Relaxed structures: P6/mmm ScB2(10-11) on R-3c Ga2O3(0001)

5 cells of ScB2(10-11) on 3 of Ga2O3(0001), with [10-1-2] along [10-10]; the film is strained by −3.1% and −4.8% in the plane and +0.8% along its normal. The learned potential PET-MAD placed the film on the substrate, for up to three pairs of terminations. DFT then relaxed up to 6 Å on each side of the interface, with the rest of the substrate held and the rest of the film rigid, and the same atoms of each slab alone.

The interface (60 B, 48 Ga, 72 O and 30 Sc atoms), relaxed in r2SCAN+rVV10:
210
Lattice="0 8.6351 0 -7.4782 -4.3175 0 0 0 43.2" pbc="T T F"
Ga -2.493 -1.439 6.888
Ga -4.986 2.878 6.888
Ga 0 2.878 6.888
O -5.712 -1.377 7.022
O -3.431 0.06 7.023
O -5.817 1.317 7.024
O -0.831 1.317 7.024
O -3.219 2.94 7.022
O -5.924 4.377 7.023
O -0.939 4.377 7.023
O -3.324 5.635 7.024
O -0.726 7.258 7.022
Ga -4.987 -2.879 7.912
Ga -2.494 1.438 7.912
Ga -0.001 5.756 7.912
Ga -4.986 0 8.265
Ga -0.001 0 8.265
Ga -2.493 4.318 8.265
O -6.526 -2.884 9.263
O -4.22 -1.541 9.262
O -6.703 0.106 9.262
O -1.718 0.107 9.262
O -4.033 1.434 9.263
O -6.713 2.776 9.262
O -1.727 2.776 9.262
O -4.21 4.424 9.262
O -1.54 5.751 9.263
Ga -2.494 -1.439 10.119
Ga -4.986 2.879 10.119
Ga -0.001 2.879 10.119
Ga -4.986 -2.878 10.681
Ga -2.493 1.44 10.681
Ga 0 5.757 10.681
O -5.966 -1.439 11.512
O -3.249 -0.129 11.512
O -5.742 1.568 11.512
O -0.756 1.568 11.512
O -3.473 2.878 11.512
O -5.742 4.188 11.512
O -0.756 4.188 11.512
O -3.249 5.886 11.512
O -0.98 7.196 11.512
Ga -4.986 0 12.337
Ga 0 0 12.337
Ga -2.493 4.318 12.337
Ga -2.493 -1.439 12.925
Ga -4.986 2.878 12.925
Ga 0 2.878 12.925
O -6.722 -3.008 13.749
O -4.229 -1.31 13.749
O -6.498 0 13.749
O -1.513 0 13.749
O -4.229 1.31 13.749
O -6.722 3.008 13.749
O -1.736 3.008 13.749
O -4.005 4.318 13.749
O -1.736 5.628 13.749
Ga -4.986 -2.878 14.574
Ga -2.493 1.439 14.574
Ga 0 5.757 14.574
Ga -4.986 0 15.162
Ga 0 0 15.162
Ga -2.493 4.318 15.162
O -5.742 -1.568 15.986
O -3.249 0.129 15.986
O -5.966 1.439 15.986
O -0.98 1.439 15.986
O -3.249 2.749 15.986
O -5.742 4.447 15.986
O -0.756 4.447 15.986
O -3.473 5.757 15.986
O -0.756 7.067 15.986
Ga -2.493 -1.439 16.811
Ga -4.986 2.878 16.811
Ga 0 2.878 16.811
Ga -4.986 -2.878 17.399
Ga -2.493 1.439 17.399
Ga 0 5.757 17.399
O -6.714 -2.767 18.224
O -4 -1.443 18.199
O -6.71 -0.128 18.21
O -1.726 -0.141 18.23
O -4.246 1.57 18.198
O -1.511 2.877 18.199
O -4.253 4.19 18.215
O -1.729 5.889 18.222
O -6.514 2.896 18.259
Ga -4.968 -0.01 19.011
Ga -2.511 4.311 19.002
Ga -0.012 0.011 19.081
Ga -7.464 -1.459 19.614
Ga -5.012 2.891 19.643
Ga -2.479 7.191 19.642
O -5.754 -1.32 20.446
O -3.451 0.034 20.382
O -0.735 1.294 20.429
O -3.282 3.001 20.404
O -0.967 4.304 20.394
O -3.258 5.633 20.419
O -5.775 1.352 20.485
O -5.927 4.301 20.632
O -0.721 7.296 20.578
Ga -2.486 1.441 21.299
Ga -0.025 5.658 21.331
Ga -4.985 -2.822 21.466
Ga -2.494 4.354 21.744
Ga -4.992 0.022 21.796
Ga -7.43 4.338 21.933
O -4.18 -1.474 22.54
O -1.831 2.783 22.514
O -6.658 0.201 22.69
O -1.674 0.191 22.667
O -4.028 1.36 22.692
O -4.081 4.621 22.747
O -1.451 5.69 22.686
O -6.581 -2.86 22.846
Ga -2.463 -1.423 23.185
Ga -0.129 3.005 23.248
O -6.599 2.999 23.399
Ga -4.653 2.995 23.355
Sc -2.365 1.317 24.594
B -6.816 3.182 24.947
Sc -0.848 5.506 25.019
Sc -3.865 5.532 25.08
Sc -6.795 -3.084 25.203
B -2.355 -1.23 25.189
B -3.858 3.048 25.231
B -0.823 3.056 25.19
B -5.323 -1.252 25.312
Sc -5.323 1.121 25.287
B -2.337 3.626 25.71
B -0.852 7.977 25.675
B -6.815 -0.72 25.814
B -3.835 -0.681 25.77
B -5.334 3.631 25.788
B -0.84 0.386 27.136
B -2.333 4.716 27.117
B -6.831 0.417 27.159
B -3.815 0.416 27.169
B -5.333 4.722 27.163
Sc -6.838 2.8 27.458
Sc -3.826 2.807 27.531
Sc -0.851 2.801 27.508
Sc -2.33 7.123 27.499
Sc -5.32 -1.519 27.6
B -6.833 -3.4 27.861
B -5.327 0.938 27.867
B -2.328 0.901 27.905
B -3.83 5.227 27.874
B -0.849 5.243 27.86
B -6.832 -2.313 29.328
B -5.335 2.019 29.315
B -2.329 1.996 29.33
B -3.822 6.322 29.327
B -0.841 6.327 29.316
Sc -6.827 0.114 29.667
Sc -3.83 0.115 29.677
Sc -0.836 0.113 29.67
Sc -5.327 4.434 29.666
Sc -2.333 4.427 29.668
B -5.328 -1.779 30.045
B -6.824 2.539 30.045
B -3.833 2.539 30.045
B -0.841 2.539 30.045
B -2.337 6.856 30.045
B -5.328 -0.705 31.494
B -2.337 -0.705 31.494
B -6.824 3.612 31.494
B -3.833 3.612 31.494
B -0.841 3.612 31.494
Sc -6.826 -2.607 31.857
Sc -5.331 1.711 31.857
Sc -2.339 1.711 31.857
Sc -3.835 6.028 31.857
Sc -0.844 6.028 31.857
B -6.825 -0.179 32.21
B -3.834 -0.179 32.21
B -0.842 -0.178 32.21
B -5.329 4.139 32.21
B -2.338 4.139 32.21
B -6.825 0.879 33.679
B -3.833 0.879 33.679
B -0.842 0.879 33.679
B -5.329 5.197 33.679
B -2.338 5.197 33.679
Sc -5.331 -1.015 33.976
Sc -2.34 -1.015 33.976
Sc -6.826 3.303 33.976
Sc -3.835 3.303 33.976
Sc -0.844 3.303 33.976
B -6.826 -2.926 34.394
B -5.33 1.392 34.394
B -2.339 1.392 34.394
B -3.834 5.709 34.394
B -0.843 5.709 34.394
B -6.827 -1.793 35.849
B -3.835 -1.793 35.849
B -5.331 2.524 35.849
B -2.34 2.524 35.849
B -0.844 6.842 35.849
B -5.332 -1.222 36.349
B -2.34 -1.222 36.349
Sc -6.827 0.613 36.29
Sc -3.836 0.613 36.29
Sc -0.845 0.613 36.29
B -6.827 3.095 36.349
B -3.836 3.095 36.349
B -0.845 3.095 36.349
Sc -5.332 4.931 36.29
Sc -2.34 4.931 36.29

The strained slab of P6/mmm ScB2(10-11) alone (60 B and 30 Sc atoms), relaxed in r2SCAN+rVV10:
90
Lattice="0 8.6351 0 -7.4782 -4.3175 0 0 0 25.6" pbc="T T F"
B -5.338 -1.332 7.222
B -2.347 -1.332 7.222
B -6.834 2.985 7.222
B -3.843 2.985 7.222
B -0.851 2.985 7.222
Sc -6.832 -3.168 7.261
Sc -5.336 1.15 7.261
Sc -2.345 1.15 7.261
Sc -3.841 5.467 7.261
Sc -0.849 5.467 7.26
B -6.834 -0.762 7.74
B -3.842 -0.762 7.74
B -5.338 3.556 7.74
B -2.347 3.556 7.74
B -0.851 7.874 7.74
B -6.834 0.388 9.17
B -3.843 0.388 9.17
B -0.851 0.388 9.17
B -5.338 4.706 9.17
B -2.347 4.706 9.17
Sc -5.334 -1.537 9.571
Sc -6.83 2.781 9.571
Sc -3.839 2.78 9.571
Sc -0.848 2.78 9.571
Sc -2.343 7.098 9.571
B -6.835 -3.426 9.892
B -5.339 0.892 9.892
B -2.348 0.892 9.892
B -3.844 5.209 9.892
B -0.852 5.209 9.892
B -6.835 -2.348 11.357
B -5.339 1.969 11.357
B -2.348 1.969 11.357
B -3.843 6.287 11.357
B -0.852 6.287 11.357
Sc -6.834 0.077 11.694
Sc -3.843 0.077 11.694
Sc -0.851 0.077 11.694
Sc -5.338 4.394 11.694
Sc -2.347 4.394 11.694
B -5.34 -1.818 12.077
B -6.835 2.499 12.077
B -3.844 2.499 12.077
B -0.853 2.499 12.077
B -2.348 6.817 12.077
B -5.34 -0.745 13.526
B -2.348 -0.745 13.526
B -6.835 3.573 13.526
B -3.844 3.573 13.526
B -0.853 3.573 13.526
Sc -6.837 -2.646 13.888
Sc -5.342 1.671 13.888
Sc -2.35 1.671 13.888
Sc -3.846 5.989 13.888
Sc -0.855 5.989 13.888
B -6.836 -0.218 14.242
B -3.845 -0.218 14.242
B -0.853 -0.218 14.242
B -5.34 4.1 14.242
B -2.349 4.1 14.242
B -6.836 0.84 15.711
B -3.845 0.84 15.711
B -0.853 0.84 15.711
B -5.34 5.157 15.711
B -2.349 5.157 15.711
Sc -5.342 -1.054 16.008
Sc -2.351 -1.054 16.008
Sc -6.838 3.263 16.008
Sc -3.846 3.263 16.008
Sc -0.855 3.263 16.008
B -6.837 -2.965 16.426
B -5.341 1.352 16.426
B -2.35 1.352 16.426
B -3.846 5.67 16.426
B -0.854 5.67 16.426
B -6.838 -1.833 17.88
B -3.847 -1.833 17.88
B -5.342 2.485 17.88
B -2.351 2.485 17.88
B -0.855 6.803 17.88
Sc -6.838 0.574 18.322
Sc -3.847 0.574 18.322
Sc -0.856 0.574 18.322
Sc -5.343 4.891 18.322
Sc -2.351 4.891 18.322
B -5.343 -1.262 18.38
B -2.351 -1.262 18.38
B -6.838 3.056 18.38
B -3.847 3.056 18.38
B -0.856 3.056 18.38
